Relaxed point defects in Ag2CdSiTeS3 (Cm)

Each is one defect in a periodic cell, named by the atoms that it adds and removes. Nearby atoms may have rearranged, and its site needn't be the most stable one. Unless it was free, the lattice is the bulk crystal's, which may come from another functional.

Sn in place of one Te atom (Ag12Cd6S18Si6SnTe5, charge -2), loosely relaxed in r2SCAN:
48
Lattice="8.126 -3.9693 -5.8899 -8.3459 3.9693 -5.9562 8.236 7.9386 0.0332" pbc="T T T"
S 1.861 2.272 -10.358
S 5.946 6.247 -10.4
Si 1.75 4.021 -9.162
Cd 6.006 4.087 -9.025
Si 5.875 7.95 -8.998
Cd 1.49 -0.02 -8.737
S 4.052 0.064 -7.89
S 8.316 3.828 -7.881
S 0.033 4.097 -7.909
S 3.971 7.946 -7.95
Te 12.002 3.987 -7.556
Te -4.579 3.904 -7.468
Te 3.663 4.017 -7.497
Te 7.738 -0.036 -7.398
Te -0.513 7.956 -7.425
Sn 7.524 7.94 -7.099
Ag 0.052 2.324 -6.091
Ag 8.227 5.604 -6.083
Ag 4.047 -1.624 -5.998
Ag 4.231 6.383 -5.972
Ag 4.052 1.683 -5.942
Ag 12.332 1.741 -5.944
Ag 0.012 5.634 -5.869
Ag -4.142 6.181 -5.871
Ag 4.178 9.436 -5.896
Ag 8.198 -2.366 -5.815
Ag 8.117 2.278 -5.842
Ag 0.006 10.303 -5.848
S 6.01 -2.269 -4.496
S 10.212 1.775 -4.485
S -2.087 2.376 -4.51
S 2.075 6.139 -4.49
S 2.026 9.622 -4.47
S 1.987 1.743 -4.42
S 6.026 2.174 -4.374
S 6.135 5.56 -4.448
S -2.112 5.762 -4.423
S 10.194 6.243 -4.446
Cd 6.164 7.946 -3.361
Si 1.858 0.001 -3.172
Si -2.309 4.024 -3.158
Si 1.905 7.889 -3.247
Cd 6.074 -0.128 -3.089
Si 5.906 3.907 -3.1
Cd 1.916 3.96 -3.069
Cd 10.058 4.007 -3.124
S 0.111 -0.006 -1.95
S 4.183 3.901 -1.847

Sn in place of one Te atom (Ag12Cd6S18Si6SnTe5), relaxed in r2SCAN:
48
Lattice="8.126 -3.9693 -5.8899 -8.3459 3.9693 -5.9562 8.236 7.9386 0.0332" pbc="T T T"
S 1.955 2.233 -10.479
S 5.917 6.212 -10.45
Si 1.724 3.88 -9.154
Cd 5.917 4.017 -9.078
Si 5.905 7.907 -9.09
Cd 1.79 0.013 -9.047
S 4.153 0.042 -7.879
S -0.026 3.584 -7.89
S 4.115 7.882 -7.88
S 8.199 4.398 -7.846
Te -4.544 3.943 -7.471
Te 3.617 3.966 -7.482
Te -0.457 7.908 -7.479
Te 7.819 0.055 -7.41
Te 11.839 3.978 -7.435
Sn 7.864 7.916 -7.357
Ag -0.158 5.428 -6.182
Ag 8.016 2.556 -6.139
Ag 4.097 -1.609 -5.972
Ag 4.184 9.515 -5.971
Ag 8.222 -2.301 -5.879
Ag 4.147 1.656 -5.931
Ag -4.005 6.235 -5.949
Ag 3.892 6.29 -5.876
Ag -0.02 10.224 -5.891
Ag 12.151 1.696 -5.809
Ag 0.034 2.256 -5.736
Ag 8.186 5.714 -5.636
S 2.063 9.68 -4.552
S 6.067 -2.281 -4.5
S -2.035 5.711 -4.455
S 2.073 1.734 -4.391
S 10.007 1.668 -4.426
S 6.125 2.243 -4.426
S -2.136 2.253 -4.436
S 5.972 5.683 -4.425
S 10.278 6.22 -4.376
S 1.787 6.267 -4.431
Cd 6.038 -0.054 -3.182
Si -2.225 3.996 -3.169
Si 1.828 8.042 -3.216
Si 1.875 0.001 -3.132
Cd 10.203 3.903 -3.085
Cd 1.989 4.036 -3.092
Si 5.947 3.957 -3.139
Cd 6.061 7.934 -3.077
S 0.123 -0.007 -1.918
S 4.243 3.968 -1.872

Sn in place of one Te atom (Ag12Cd6S18Si6SnTe5, charge +2), loosely relaxed in r2SCAN:
48
Lattice="8.126 -3.9693 -5.8899 -8.3459 3.9693 -5.9562 8.236 7.9386 0.0332" pbc="T T T"
S 5.855 6.207 -10.531
S 1.821 2.221 -10.414
Cd 2.274 0.011 -9.301
Si 6.244 7.928 -9.348
Si 1.688 3.895 -9.071
Cd 5.891 4.023 -9.099
S -0.048 3.645 -7.814
S 8.144 4.351 -7.818
S 4.232 0.112 -7.74
Te -4.573 3.838 -7.49
Te 3.608 4.149 -7.463
Te 7.846 0.119 -7.439
Te 11.801 3.933 -7.426
Te -0.544 7.867 -7.395
S 5.349 7.889 -7.343
Sn 7.905 7.906 -7.319
Ag 8.032 2.544 -6.061
Ag -0.156 5.437 -6.052
Ag 8.172 -2.24 -6.002
Ag 4.053 -1.706 -6.023
Ag 3.934 9.47 -5.958
Ag -0.098 10.231 -5.981
Ag 12.111 1.586 -5.918
Ag 4.141 1.91 -5.921
Ag -4.144 6.109 -5.941
Ag 3.806 6.448 -5.869
Ag -0.025 2.294 -5.69
Ag 8.169 5.611 -5.629
S 6.065 -2.214 -4.567
S -2.134 5.723 -4.453
S 1.911 9.713 -4.497
S 10.038 1.623 -4.449
S 2.045 1.673 -4.437
S 6.129 2.237 -4.405
S -2.225 2.268 -4.427
S 5.952 5.678 -4.409
S 10.288 6.161 -4.389
S 1.766 6.3 -4.44
Cd 9.771 3.888 -3.36
Si 1.846 -0.034 -3.151
Cd 6.057 -0.026 -3.152
Si -2.201 4.008 -3.161
Cd 1.993 3.997 -3.166
Si 1.777 8.023 -3.156
Si 5.924 3.951 -3.121
Cd 6.027 7.937 -3.066
S 0.099 -0.011 -1.951
S 4.2 3.862 -1.885

Sn in place of one Te atom (Ag12Cd6S18Si6SnTe5, charge -1, atomic moments summing to 0.6 μB), relaxed in r2SCAN:
48
Lattice="8.126 -3.9693 -5.8899 -8.3459 3.9693 -5.9562 8.236 7.9386 0.0332" pbc="T T T"
S 1.882 2.259 -10.401
S 5.934 6.227 -10.395
Si 1.711 3.959 -9.138
Cd 5.925 4.028 -9.045
Si 5.892 7.934 -9.022
Cd 1.627 -0.001 -8.89
S 4.101 0.033 -7.885
S -0.02 3.887 -7.876
S 4.04 7.927 -7.896
S 8.231 4.055 -7.844
Te -4.587 3.936 -7.457
Te 3.615 4.001 -7.471
Te 11.902 3.969 -7.483
Te -0.489 7.947 -7.458
Te 7.767 -0.013 -7.418
Sn 7.69 7.935 -7.207
Ag 4.11 -1.634 -5.981
Ag 4.114 1.667 -5.962
Ag 8.135 2.355 -5.959
Ag -0.038 5.583 -5.991
Ag 12.275 1.695 -5.87
Ag 0.048 2.309 -5.878
Ag -4.12 6.24 -5.911
Ag 4.087 6.36 -5.91
Ag 4.134 9.487 -5.914
Ag -0.029 10.278 -5.871
Ag 8.193 -2.346 -5.849
Ag 8.246 5.625 -5.837
S 6.045 -2.264 -4.47
S -2.131 2.305 -4.482
S -2.105 5.732 -4.451
S 1.943 6.197 -4.462
S 2.011 9.646 -4.49
S 2.041 1.728 -4.416
S 10.134 1.73 -4.443
S 6.074 2.214 -4.411
S 6.063 5.631 -4.44
S 10.255 6.225 -4.406
Si 1.856 -0.003 -3.153
Si -2.277 4.006 -3.177
Cd 6.081 7.946 -3.204
Si 1.839 7.952 -3.216
Cd 6.028 -0.066 -3.124
Si 5.929 3.935 -3.131
Cd 1.947 3.981 -3.098
Cd 10.133 3.962 -3.091
S 0.102 -0.007 -1.944
S 4.209 3.944 -1.879

Sn in place of one Te atom (Ag12Cd6S18Si6SnTe5, charge +1, atomic moments summing to 0.6 μB), relaxed in r2SCAN:
48
Lattice="8.126 -3.9693 -5.8899 -8.3459 3.9693 -5.9562 8.236 7.9386 0.0332" pbc="T T T"
S 1.903 2.208 -10.394
S 5.891 6.223 -10.408
Si 1.713 3.901 -9.098
Cd 5.868 3.99 -9.078
Si 5.828 7.916 -9.066
Cd 2.085 0.007 -9.035
S -0.06 3.677 -7.863
S 8.175 4.326 -7.859
S 4.281 -0.004 -7.78
S 4.098 7.938 -7.812
Te -4.574 4.018 -7.481
Te -0.452 7.939 -7.477
Sn 7.949 7.901 -7.495
Te 7.894 0.047 -7.449
Te 11.828 3.938 -7.414
Te 3.604 3.974 -7.438
Ag 8.082 2.505 -6.119
Ag -0.144 5.499 -6.128
Ag 8.198 -2.284 -5.887
Ag 4.108 -1.72 -5.911
Ag 4.16 1.692 -5.898
Ag -4.092 6.341 -5.932
Ag 3.964 6.307 -5.857
Ag 4.133 9.645 -5.943
Ag -0.075 10.252 -5.888
Ag 12.16 1.59 -5.819
Ag 0.016 2.27 -5.822
Ag 8.235 5.64 -5.74
S 2.03 1.71 -4.451
S -2.086 5.697 -4.469
S 6.047 5.729 -4.457
S 1.815 6.304 -4.469
S 2.008 9.727 -4.5
S 6.095 -2.261 -4.435
S 10.041 1.662 -4.405
S -2.123 2.224 -4.449
S 6.161 2.27 -4.448
S 10.253 6.22 -4.382
Cd 6.007 0.003 -3.168
Si -2.164 3.979 -3.182
Cd 2.022 4.031 -3.183
Si 5.991 3.99 -3.171
Si 1.829 8.036 -3.203
Si 1.846 0.008 -3.143
Cd 10.202 3.914 -3.074
Cd 6.05 7.936 -3.043
S 0.108 0.005 -1.913
S 4.258 3.986 -1.943
